Relaxed surfaces of CaIn5O8 (R-3m)

Miller indices refer to the conventional cell with roughly a = 6.6 Å, c = 16.1 Å. A slab's termination, or an adsorbate's site, needn't be the most stable one. Unless it was free, the lattice is the bulk crystal's, which may come from another functional.

A (01-12) slab (6 Ca, 30 In and 48 O atoms), relaxed in r2SCAN with the first 30 atoms held:
84
Lattice="9.2342 0 0 0.0346 9.2342 0 0 0 28.8712" pbc="T T F"
In 8.153 3.523 12.127
In 3.553 8.14 12.127
O 4.543 2.343 13.135
O 2.36 4.535 13.135
O 9.178 6.96 13.135
O 6.994 9.152 13.135
Ca 0.035 0.034 13.252
In 2.352 2.343 13.252
Ca 4.669 4.652 13.252
In 6.986 6.96 13.252
O 2.344 0.151 13.368
O 0.16 2.343 13.368
O 6.978 4.769 13.368
O 4.795 6.96 13.368
In 5.785 1.163 14.376
In 1.185 5.78 14.376
O 2.286 2.277 15.486
O 6.92 6.894 15.486
In 2.352 0.043 15.56
O 0.16 0.16 15.56
In 0.052 2.352 15.56
O 7.052 2.426 15.635
O 9.178 4.544 15.56
In 6.986 4.66 15.56
O 4.795 4.777 15.56
O 2.453 7.043 15.635
In 4.686 6.969 15.56
O 4.578 9.161 15.56
In 3.553 3.54 16.744
In 8.188 8.157 16.744
In 3.735 3.721 7.447
Ca 4.69 0.028 8.514
Ca 0.046 4.691 8.513
O 7.023 4.517 8.728
O 4.543 7.006 8.727
O 4.821 2.381 8.822
O 9.161 2.462 8.778
O 2.399 4.813 8.822
O 2.496 9.152 8.777
O 6.863 0.372 8.875
In 7.047 2.432 8.901
O 0.397 6.862 8.875
In 2.458 7.038 8.9
In 1.077 1.073 9.693
In 5.761 5.74 9.764
In 6.934 0.001 10.907
In 4.6 2.3 10.927
In 2.317 4.591 10.927
In 0.027 6.935 10.907
O 4.738 0.122 10.971
O 4.529 4.512 10.993
O 0.139 4.738 10.972
O 9.163 9.129 11
O 6.848 2.274 11.103
O 2.378 2.369 11.058
O 2.299 6.839 11.103
O 7.023 6.996 11.054
O 9.186 2.325 17.743
O 6.96 4.56 17.743
In 6.984 2.357 17.846
O 4.569 6.944 17.752
O 2.361 9.16 17.751
O 6.953 0.169 17.871
O 4.795 2.335 17.871
Ca 0.03 4.63 17.902
O 2.333 4.761 17.856
O 0.17 6.932 17.856
In 2.372 6.963 17.868
Ca 4.629 0.012 17.973
In 1.177 1.153 19.053
In 5.791 5.79 19.053
O 6.949 2.323 19.996
O 2.49 2.494 20.017
In 2.383 4.628 20.045
O 2.142 6.733 19.969
In 0.038 6.983 20.045
O 7.138 7.097 20.018
In 7.022 0.048 20.066
In 4.674 2.404 20.065
O 4.986 0.367 20.213
O 4.536 4.512 20.173
O 0.194 4.793 20.223
O 9.164 9.136 20.173
In 8.138 3.523 21.536

A (01-12) slab (3 Ca, 15 In and 24 O atoms), relaxed in r2SCAN with the first 14 atoms held:
42
Lattice="6.5174 0 0 0 6.5418 0 0 0 27.7616" pbc="T T F"
In 3.259 1.72 12.127
O 1.547 4.872 13.135
O 4.97 4.872 13.135
Ca 0 0.049 13.252
In 0 3.32 13.252
O 1.547 1.767 13.368
O 4.97 1.767 13.368
In 3.259 4.919 14.376
O 0 3.226 15.486
O 0 0.226 15.56
O 3.259 0.167 15.635
In 1.629 1.696 15.56
In 4.888 1.696 15.56
O 3.259 3.167 15.56
In 0 5.369 7.442
Ca 3.259 3.298 8.536
O 1.75 1.616 8.679
O 4.767 1.616 8.679
O 1.786 5.097 8.799
O 4.731 5.097 8.799
In 3.259 0.154 8.863
In 0 1.604 9.76
O 3.259 3.441 10.913
In 1.627 4.906 10.937
In 4.891 4.906 10.937
O 0 3.386 11.024
O 0 6.391 10.959
O 3.259 6.448 11.033
In 0 5.008 16.725
O 1.67 1.593 17.719
O 4.847 1.593 17.719
In 3.259 0.05 17.847
O 1.737 5.008 17.796
O 4.781 5.008 17.796
Ca 3.259 3.255 17.988
In 0 1.652 19.062
O 0 3.549 19.923
O 3.259 6.416 19.916
In 1.626 4.997 20.022
In 4.891 4.997 20.022
O 0 6.382 20.109
O 3.259 3.702 20.195

A (0001) slab (4 Ca, 20 In and 32 O atoms), relaxed in r2SCAN:
56
Lattice="6.5174 0 0 0 11.2884 0 0 0 25.7226" pbc="T T F"
Ca 0 0.17 7.655
In 3.259 1.849 7.973
O 1.686 6.531 8.988
O 4.832 6.531 8.988
O 0 9.613 8.979
O 1.483 0.895 9.101
O 5.035 0.895 9.101
O 3.259 3.644 9.133
O 0 3.695 9.199
O 3.259 9.467 9.279
In 0 7.575 9.363
In 1.659 4.646 10.007
In 4.858 4.646 10.007
In 3.259 7.503 9.983
In 0 1.918 10.34
In 1.652 10.414 10.274
In 4.865 10.414 10.274
O 3.259 5.664 11.279
O 1.573 8.43 11.331
O 4.945 8.43 11.331
O 0 5.698 11.374
O 1.545 2.945 11.536
O 4.972 2.945 11.536
O 3.259 11.207 11.548
O 0 11.273 11.505
In 3.259 1.932 12.069
In 0 7.521 12.4
Ca 3.259 9.235 12.838
Ca 0 3.934 12.885
In 3.259 5.649 13.322
In 0 11.238 13.654
O 3.259 1.897 14.218
O 0 1.962 14.175
O 1.714 10.225 14.187
O 4.804 10.225 14.187
O 3.259 7.472 14.349
O 1.686 4.74 14.391
O 4.831 4.74 14.391
O 0 7.506 14.444
In 1.606 2.756 15.449
In 4.911 2.756 15.449
In 3.259 11.251 15.383
In 0 5.667 15.739
In 1.599 8.523 15.716
In 4.918 8.523 15.716
O 0 3.703 16.443
In 3.259 5.595 16.359
O 3.259 9.475 16.523
O 1.776 0.986 16.621
O 4.741 0.986 16.621
O 0 9.526 16.589
O 3.259 3.556 16.744
O 1.573 6.639 16.734
O 4.944 6.639 16.734
In 0 0.033 17.75
Ca 3.259 1.711 18.067

A (01-15) slab (8 Ca, 40 In and 64 O atoms), relaxed in r2SCAN:
112
Lattice="11.3025 0 0 -3.7581 12.4812 0 0 0 26.1833" pbc="T T F"
In 2.497 4.457 7.842
O 6.598 1.182 8.29
O 4.288 3.464 8.292
O -2.643 9.457 8.311
O 3.503 6.228 8.405
In 6.517 8.87 8.406
O 10.246 3.047 8.471
O -1.835 6.318 8.511
O 0.219 0.096 8.602
Ca 5.492 5.29 8.783
In 8.264 2.402 8.871
In -0.245 5.014 8.855
Ca 3.631 11.474 8.944
In -1.933 11.303 9.016
In 0.774 2.03 9.076
In -1.101 8.257 9.067
In 4.785 1.689 9.155
In 2.667 7.797 9.343
O 2.276 9.746 9.263
O 2.841 0.833 9.39
O 0.669 7.017 9.427
O 7.366 4.094 9.719
O 1.595 3.896 9.842
O 6.619 7.026 9.826
O -0.422 10.137 9.833
O 5.573 10.393 9.829
O 8.643 0.738 10.019
In 8.399 5.958 10.312
In 6.641 12.153 10.421
O -1.091 4.847 10.919
O -2.882 11.151 11.02
O 0.066 1.592 11.077
O 4.851 4.918 11.08
O -1.93 7.776 11.052
In 1.153 10.408 11.149
O 5.752 1.797 11.161
O 3.848 7.996 11.216
O 3.044 11.317 11.228
In 2.914 4.261 11.45
Ca 2.058 0.528 11.642
Ca 0.045 6.703 11.623
In 6.565 3.741 11.707
In 5.658 6.875 11.707
In 4.684 9.997 11.745
In 7.638 0.623 11.9
In -0.928 3.118 12.044
In 8.413 9.339 11.992
O 7.469 5.654 12.349
O 8.361 2.616 12.365
O 1.043 8.648 12.373
O 6.429 8.799 12.383
O 5.673 11.92 12.437
O 2.965 2.473 12.521
O 1.964 5.769 12.529
O 0.169 11.948 12.469
In 4.796 1.378 13.063
In 2.861 7.734 13.12
O 5.693 3.343 13.655
O 4.692 6.639 13.663
O 3.731 9.645 13.714
O -1.774 9.673 13.746
O 1.229 0.313 13.8
O 6.614 0.464 13.81
O 0.189 3.458 13.834
O -0.704 6.496 13.818
In 8.585 5.994 14.139
In 6.789 12.254 14.192
In 0.02 8.489 14.283
In -0.785 11.596 14.439
In 2 2.237 14.476
In 1.092 5.371 14.477
Ca 5.599 8.584 14.541
Ca 7.612 2.409 14.56
In 4.743 4.851 14.733
O 3.81 1.116 14.968
O 1.905 7.315 15.022
O 0.855 10.277 14.956
In 2.747 11.185 15.034
O 9.587 1.336 15.131
O 2.806 4.194 15.103
O 7.591 7.52 15.107
O 6.782 10.442 15.163
O 8.748 4.265 15.264
In -2.741 9.44 15.762
In -0.742 3.155 15.871
O -0.985 8.374 16.164
O 6.062 5.216 16.341
O 1.038 2.086 16.358
O -1.674 11.2 16.354
O 4.321 11.456 16.351
O 0.291 5.018 16.464
In 4.991 1.315 16.84
O 6.989 2.095 16.756
O 4.816 8.279 16.794
O 1.623 11.848 16.921
In 2.873 7.423 17.028
In 8.759 0.855 17.116
In 6.884 7.082 17.107
Ca 0.268 10.119 17.239
In 5.833 10.29 17.167
In 7.902 4.098 17.328
In -0.606 6.71 17.312
Ca 2.166 3.822 17.401
O 7.438 9.016 17.581
O 9.492 2.794 17.672
O 8.714 6.065 17.712
In 1.141 0.242 17.777
O 4.155 2.884 17.778
O 3.37 5.648 17.891
O 1.059 7.93 17.894
O 6.542 12.136 17.873
In 5.16 4.655 18.341
